Relaxed structures from a DFT study of the reaction AsH3(g) → AsH2* + H* (dissociative adsorption) at the two atoms of one dimer (bare Si and bare Si) on clean Si(001)-2×1, with one Sn atom just under the site

They can include metastable forms and reference structures, such as a clean host or a free molecule. Learned potentials proposed many of the starting structures, and made any amorphous part.

A slab (H32Si111Sn), relaxed in r2SCAN+rVV10 with the first 64 atoms held:
144
Lattice="15.3748 0 0 0 15.3748 0 0 0 22.5" pbc="T T F"
H 1.922 0.789 6
H 5.766 0.789 6
H 9.609 0.789 6
H 13.453 0.789 6
H 1.922 3.055 6
H 5.766 3.055 6
H 9.609 3.055 6
H 13.453 3.055 6
H 1.922 4.633 6
H 5.766 4.633 6
H 9.609 4.633 6
H 13.453 4.633 6
H 1.922 6.899 6
H 5.766 6.899 6
H 9.609 6.899 6
H 13.453 6.899 6
H 1.922 8.476 6
H 5.766 8.476 6
H 9.609 8.476 6
H 13.453 8.476 6
H 1.922 10.742 6
H 5.766 10.742 6
H 9.609 10.742 6
H 13.453 10.742 6
H 1.922 12.32 6
H 5.766 12.32 6
H 9.609 12.32 6
H 13.453 12.32 6
H 1.922 14.586 6
H 5.766 14.586 6
H 9.609 14.586 6
H 13.453 14.586 6
Si 1.922 1.922 6.968
Si 5.766 1.922 6.968
Si 9.609 1.922 6.968
Si 13.453 1.922 6.968
Si 1.922 5.766 6.968
Si 5.766 5.766 6.968
Si 9.609 5.766 6.968
Si 13.453 5.766 6.968
Si 1.922 9.609 6.968
Si 5.766 9.609 6.968
Si 9.609 9.609 6.968
Si 13.453 9.609 6.968
Si 1.922 13.453 6.968
Si 5.766 13.453 6.968
Si 9.609 13.453 6.968
Si 13.453 13.453 6.968
Si 0 1.922 8.327
Si 3.844 1.922 8.327
Si 7.687 1.922 8.327
Si 11.531 1.922 8.327
Si 0 5.766 8.327
Si 3.844 5.766 8.327
Si 7.687 5.766 8.327
Si 11.531 5.766 8.327
Si 0 9.609 8.327
Si 3.844 9.609 8.327
Si 7.687 9.609 8.327
Si 11.531 9.609 8.327
Si 0 13.453 8.327
Si 3.844 13.453 8.327
Si 7.687 13.453 8.327
Si 11.531 13.453 8.327
Si 3.915 0 9.685
Si 7.675 0.001 9.688
Si 11.598 0 9.681
Si 15.366 -0.001 9.683
Si 3.849 3.837 9.679
Si 7.626 3.848 9.69
Si 11.543 3.844 9.685
Si 15.303 3.843 9.679
Si 3.899 7.691 9.678
Si 7.671 7.684 9.692
Si 11.59 7.688 9.685
Si 15.349 7.688 9.683
Si 3.866 11.529 9.688
Si 7.626 11.53 9.683
Si 11.554 11.534 9.681
Si 15.318 11.532 9.678
Si 9.645 0.013 10.944
Si 1.88 3.835 10.936
Si 1.942 7.689 10.935
Si 1.896 11.528 10.941
Si 9.586 11.543 10.934
Si 1.96 15.373 10.941
Si 9.583 3.869 10.954
Si 9.642 7.696 10.954
Si 5.72 3.823 11.132
Si 13.42 3.847 11.141
Si 5.781 7.695 11.135
Si 13.475 7.685 11.146
Si 5.744 11.52 11.15
Si 13.434 11.537 11.13
Si 13.489 15.371 11.133
Si 5.802 -0.001 11.151
Si 1.864 5.762 12.249
Si 1.926 1.918 12.271
Si 9.62 1.94 12.266
Si 9.645 5.787 12.292
Si 1.927 9.606 12.269
Si 9.625 9.628 12.263
Si 1.929 13.45 12.266
Si 9.615 13.462 12.269
Si 13.465 1.917 12.534
Si 5.617 5.759 12.495
Si 13.467 9.622 12.534
Si 13.462 13.453 12.545
Si 5.78 1.919 12.571
Si 13.438 5.763 12.564
Si 5.781 9.598 12.571
Si 5.772 13.445 12.554
Si 3.741 1.812 13.813
Si 11.447 1.821 13.784
Si 0.106 2.023 13.801
Si 7.829 1.961 13.816
Si 0.081 5.655 13.805
Si 3.649 5.874 13.782
Si 11.433 5.879 13.842
Si 3.74 9.493 13.809
Si 11.453 9.529 13.79
Si 0.108 9.719 13.8
Si 7.832 9.722 13.807
Si 0.113 13.343 13.8
Si 7.795 13.303 13.812
Si 3.742 13.554 13.804
Si 11.438 13.566 13.8
Sn 7.674 5.581 14.04
Si 2.822 3.83 14.536
Si 0.976 7.685 14.535
Si 2.856 11.525 14.537
Si 10.545 11.544 14.535
Si 8.706 15.305 14.507
Si 0.995 15.372 14.536
Si 10.569 3.822 14.577
Si 8.77 7.777 14.675
Si 10.922 0.006 15.254
Si 0.602 3.838 15.263
Si 3.197 7.681 15.267
Si 11.017 7.738 15.29
Si 0.632 11.53 15.262
Si 8.325 11.521 15.285
Si 3.217 15.368 15.263
Si 8.42 3.568 15.494

A slab (AsH35Si111Sn), relaxed in r2SCAN+rVV10 with the first 64 atoms held:
148
Lattice="15.3748 0 0 0 15.3748 0 0 0 25" pbc="T T F"
H 1.922 0.789 6
H 5.766 0.789 6
H 9.609 0.789 6
H 13.453 0.789 6
H 1.922 3.055 6
H 5.766 3.055 6
H 9.609 3.055 6
H 13.453 3.055 6
H 1.922 4.633 6
H 5.766 4.633 6
H 9.609 4.633 6
H 13.453 4.633 6
H 1.922 6.899 6
H 5.766 6.899 6
H 9.609 6.899 6
H 13.453 6.899 6
H 1.922 8.476 6
H 5.766 8.476 6
H 9.609 8.476 6
H 13.453 8.476 6
H 1.922 10.742 6
H 5.766 10.742 6
H 9.609 10.742 6
H 13.453 10.742 6
H 1.922 12.32 6
H 5.766 12.32 6
H 9.609 12.32 6
H 13.453 12.32 6
H 1.922 14.586 6
H 5.766 14.586 6
H 9.609 14.586 6
H 13.453 14.586 6
Si 1.922 1.922 6.968
Si 5.766 1.922 6.968
Si 9.609 1.922 6.968
Si 13.453 1.922 6.968
Si 1.922 5.766 6.968
Si 5.766 5.766 6.968
Si 9.609 5.766 6.968
Si 13.453 5.766 6.968
Si 1.922 9.609 6.968
Si 5.766 9.609 6.968
Si 9.609 9.609 6.968
Si 13.453 9.609 6.968
Si 1.922 13.453 6.968
Si 5.766 13.453 6.968
Si 9.609 13.453 6.968
Si 13.453 13.453 6.968
Si 0 1.922 8.327
Si 3.844 1.922 8.327
Si 7.687 1.922 8.327
Si 11.531 1.922 8.327
Si 0 5.766 8.327
Si 3.844 5.766 8.327
Si 7.687 5.766 8.327
Si 11.531 5.766 8.327
Si 0 9.609 8.327
Si 3.844 9.609 8.327
Si 7.687 9.609 8.327
Si 11.531 9.609 8.327
Si 0 13.453 8.327
Si 3.844 13.453 8.327
Si 7.687 13.453 8.327
Si 11.531 13.453 8.327
Si 3.917 0 9.688
Si 7.673 0.003 9.687
Si 11.591 -0.001 9.683
Si 15.365 -0.001 9.683
Si 3.852 3.837 9.68
Si 7.63 3.848 9.692
Si 11.543 3.844 9.685
Si 15.303 3.843 9.679
Si 3.9 7.692 9.68
Si 7.668 7.682 9.691
Si 11.583 7.688 9.687
Si 15.347 7.688 9.683
Si 3.871 11.529 9.688
Si 7.626 11.53 9.681
Si 11.553 11.534 9.678
Si 15.32 11.532 9.675
Si 9.637 0.013 10.948
Si 1.882 3.835 10.934
Si 1.941 7.69 10.936
Si 1.898 11.529 10.935
Si 9.585 11.542 10.929
Si 1.96 15.372 10.943
Si 9.587 3.869 10.96
Si 9.632 7.695 10.959
Si 5.724 3.823 11.134
Si 13.42 3.847 11.14
Si 5.782 7.698 11.139
Si 13.472 7.683 11.144
Si 13.436 11.536 11.123
Si 13.487 15.372 11.13
Si 5.747 11.521 11.151
Si 5.804 15.371 11.156
Si 1.866 5.763 12.249
Si 1.927 1.92 12.272
Si 9.621 1.939 12.272
Si 9.647 5.786 12.297
Si 1.93 9.611 12.268
Si 9.624 9.627 12.254
Si 1.931 13.446 12.266
Si 9.614 13.462 12.258
Si 13.463 1.918 12.532
Si 5.625 5.759 12.497
Si 13.462 9.622 12.526
Si 13.457 13.451 12.536
Si 5.787 1.918 12.574
Si 13.436 5.762 12.563
Si 5.797 9.603 12.576
Si 5.789 13.441 12.56
Si 11.431 9.542 13.748
Si 3.745 1.813 13.812
Si 11.451 1.818 13.789
Si 0.103 2.026 13.8
Si 7.834 1.958 13.827
Si 0.081 5.653 13.802
Si 3.653 5.872 13.78
Si 11.436 5.878 13.849
Si 3.747 9.498 13.808
Si 0.104 9.719 13.789
Si 7.848 9.747 13.816
Si 0.108 13.344 13.79
Si 7.816 13.283 13.82
Si 3.749 13.548 13.804
Si 11.415 13.547 13.753
Sn 7.681 5.589 14.047
Si 2.824 3.83 14.536
Si 0.976 7.685 14.526
Si 2.862 11.525 14.55
Si 8.714 15.295 14.497
Si 0.989 15.373 14.53
Si 10.572 3.82 14.584
Si 8.774 7.793 14.662
Si 10.677 11.541 14.756
Si 10.931 15.357 15.228
Si 0.604 3.838 15.264
Si 3.194 7.682 15.259
Si 11.02 7.756 15.266
Si 0.623 11.53 15.256
Si 8.326 11.524 15.345
Si 3.21 15.367 15.256
Si 8.424 3.572 15.496
H 13.423 11.545 16.645
As 11.923 11.549 16.833
H 11.734 10.401 17.777
H 11.736 12.716 17.754

A slab (AsH35Si111Sn), relaxed in r2SCAN+rVV10 with the first 64 atoms held:
148
Lattice="15.3748 0 0 0 15.3748 0 0 0 25" pbc="T T F"
H 1.922 0.789 6
H 5.766 0.789 6
H 9.609 0.789 6
H 13.453 0.789 6
H 1.922 3.055 6
H 5.766 3.055 6
H 9.609 3.055 6
H 13.453 3.055 6
H 1.922 4.633 6
H 5.766 4.633 6
H 9.609 4.633 6
H 13.453 4.633 6
H 1.922 6.899 6
H 5.766 6.899 6
H 9.609 6.899 6
H 13.453 6.899 6
H 1.922 8.476 6
H 5.766 8.476 6
H 9.609 8.476 6
H 13.453 8.476 6
H 1.922 10.742 6
H 5.766 10.742 6
H 9.609 10.742 6
H 13.453 10.742 6
H 1.922 12.32 6
H 5.766 12.32 6
H 9.609 12.32 6
H 13.453 12.32 6
H 1.922 14.586 6
H 5.766 14.586 6
H 9.609 14.586 6
H 13.453 14.586 6
Si 1.922 1.922 6.968
Si 5.766 1.922 6.968
Si 9.609 1.922 6.968
Si 13.453 1.922 6.968
Si 1.922 5.766 6.968
Si 5.766 5.766 6.968
Si 9.609 5.766 6.968
Si 13.453 5.766 6.968
Si 1.922 9.609 6.968
Si 5.766 9.609 6.968
Si 9.609 9.609 6.968
Si 13.453 9.609 6.968
Si 1.922 13.453 6.968
Si 5.766 13.453 6.968
Si 9.609 13.453 6.968
Si 13.453 13.453 6.968
Si 0 1.922 8.327
Si 3.844 1.922 8.327
Si 7.687 1.922 8.327
Si 11.531 1.922 8.327
Si 0 5.766 8.327
Si 3.844 5.766 8.327
Si 7.687 5.766 8.327
Si 11.531 5.766 8.327
Si 0 9.609 8.327
Si 3.844 9.609 8.327
Si 7.687 9.609 8.327
Si 11.531 9.609 8.327
Si 0 13.453 8.327
Si 3.844 13.453 8.327
Si 7.687 13.453 8.327
Si 11.531 13.453 8.327
Si 3.915 0.001 9.685
Si 7.675 0.001 9.688
Si 11.593 0 9.683
Si 15.363 -0.001 9.683
Si 3.851 3.837 9.679
Si 7.632 3.848 9.692
Si 11.549 3.841 9.682
Si 15.303 3.843 9.681
Si 3.897 7.692 9.674
Si 7.673 7.684 9.691
Si 11.592 7.689 9.681
Si 15.345 7.689 9.684
Si 3.866 11.53 9.687
Si 7.631 11.53 9.685
Si 11.553 11.534 9.682
Si 15.315 11.531 9.681
Si 1.958 -0.001 10.939
Si 9.641 0.009 10.95
Si 1.882 3.837 10.938
Si 1.941 7.689 10.931
Si 9.646 7.692 10.949
Si 1.895 11.529 10.941
Si 9.591 11.533 10.942
Si 9.595 3.857 10.954
Si 5.724 3.828 11.131
Si 13.42 3.849 11.145
Si 5.777 7.699 11.128
Si 13.472 7.685 11.148
Si 5.744 11.526 11.146
Si 13.43 11.532 11.136
Si 13.486 15.37 11.135
Si 5.801 0.006 11.15
Si 1.864 5.767 12.25
Si 1.926 1.919 12.271
Si 9.621 1.934 12.277
Si 9.658 5.775 12.271
Si 1.927 9.604 12.266
Si 9.626 9.618 12.266
Si 1.926 13.451 12.267
Si 9.611 13.456 12.271
Si 13.46 1.916 12.536
Si 5.616 5.767 12.489
Si 13.45 9.615 12.544
Si 13.455 13.45 12.547
Si 5.783 1.926 12.573
Si 13.424 5.766 12.567
Si 5.78 9.604 12.561
Si 5.769 13.452 12.55
Si 3.742 1.815 13.811
Si 11.447 1.812 13.796
Si 0.103 2.023 13.8
Si 7.826 1.988 13.83
Si 0.077 5.659 13.801
Si 3.654 5.877 13.78
Si 11.417 5.887 13.846
Si 3.743 9.497 13.802
Si 11.438 9.496 13.816
Si 0.106 9.714 13.795
Si 7.838 9.727 13.775
Si 0.108 13.345 13.799
Si 7.789 13.328 13.809
Si 3.741 13.559 13.803
Si 11.429 13.552 13.804
Sn 7.717 5.63 13.965
Si 2.824 3.834 14.531
Si 0.976 7.685 14.543
Si 2.856 11.528 14.53
Si 10.54 11.523 14.53
Si 8.701 15.329 14.516
Si 0.991 15.373 14.538
Si 10.569 3.823 14.565
Si 8.649 7.837 14.908
Si 0.605 3.841 15.257
Si 3.208 7.685 15.269
Si 0.634 11.528 15.253
Si 8.312 11.526 15.251
Si 3.215 15.372 15.264
Si 10.918 15.37 15.256
Si 11.011 7.721 15.353
Si 8.418 3.625 15.469
As 7.603 8.028 17.079
H 6.112 8.222 17.058
H 7.716 6.807 17.942
H 8.03 9.095 18.041
